Relaxed crystal structures

Sc6CoBi2 (P-62m), relaxed in r2SCAN+rVV10:
{"group": "P-62m", "cell": {"a": 7.749, "c": 3.904}, "sites": [["Sc", "3f", 0.3866, 0, 0], ["Sc", "3g", 0.7684, 0, 0.5], ["Co", "1a", 0, 0, 0], ["Bi", "2d", "1/3", "2/3", 0.5]]}

Zr4CoBi2 (I4/mcm), relaxed in r2SCAN+rVV10:
{"group": "I4/mcm", "cell": {"a": 11.076, "c": 5.209}, "sites": [["Zr", "16k", 0.0821, 0.1971, 0], ["Co", "4a", 0, 0, 0.25], ["Bi", "8h", 0.1397, 0.6397, 0]]}
